SnTaNbSO5 (Cm)

This crystal was derived from SnTaNbO6 (Cm; itself a constructed crystal) by replacing 16.7% of the O by S in an ordered pattern.

Method
Structure relaxed by r2SCAN in our DFT code. Also run on that structure: the hybrid HSE06 (our DFT code). Relaxed separately: PBEsol (our DFT code).

Computing times, on virtual CPUs of a shared AMD EPYC server
Method | k-points | One run
r2SCAN (our DFT code) | 10×10×5 | 3.4 min on 1 CPU
r2SCAN (VASP) | 10×10×5 | not given
PBEsol (our DFT code) | 10×10×5 | 1.8 min on 1 CPU
revTPSS (VASP) | 10×10×5 | not given
HSE06 (our DFT code) | 6×6×3 | 92 s on 2 CPUs
One run is the wall time to compute the 9-atom cell from scratch, at fixed geometry with those k-points, plus any analysis of its bands, orbitals and charges, which differs between methods.

A machine-learned potential finds that this structure, once disturbed, distorts and gains at least 6 meV per atom. The formation energy's elemental references include the S8 molecule.

Structure
The crystal is monoclinic (Cm). Its primitive cell in fractional coordinates:
a, b, c = 5.714, 5.714, 8.483 Å; α, β, γ = 118.77°, 118.77°, 39.03°
S 0.0466 0.0466 0.7542
O 0.287 0.287 0.4495
O 0.3589 0.3589 0.8424
O 0.6694 0.6694 0.169
O 0.7016 0.7016 0.564
O 0.9788 0.9788 0.3816
Nb 0.8187 0.8187 0.4044
Sn 0.997 0.997 0.0248
Ta 0.1906 0.1906 0.6205

Stability
At 0 K, the machine-learned potential SevenNet-0 finds it unstable, with imaginary vibration at the zone centre (down to 73i cm⁻¹).

Properties
Band gap (eV): r2SCAN gives 2.23, HSE06 gives 2.92, PBEsol gives 1.75
Formation energy (eV/atom): r2SCAN gives −2.271, PBEsol gives −2.132
Volume per atom (Å³): r2SCAN gives 16.67, PBEsol gives 16.36
Harmonic-mean electron mass (m_e): r2SCAN gives 1.040, PBEsol gives 0.955
Harmonic-mean hole mass (m_e): r2SCAN gives 0.80, PBEsol gives 0.71

In r2SCAN the gap is indirect; the valence edge is mainly O p and Sn s; the conduction edge is mainly Nb d and Ta d.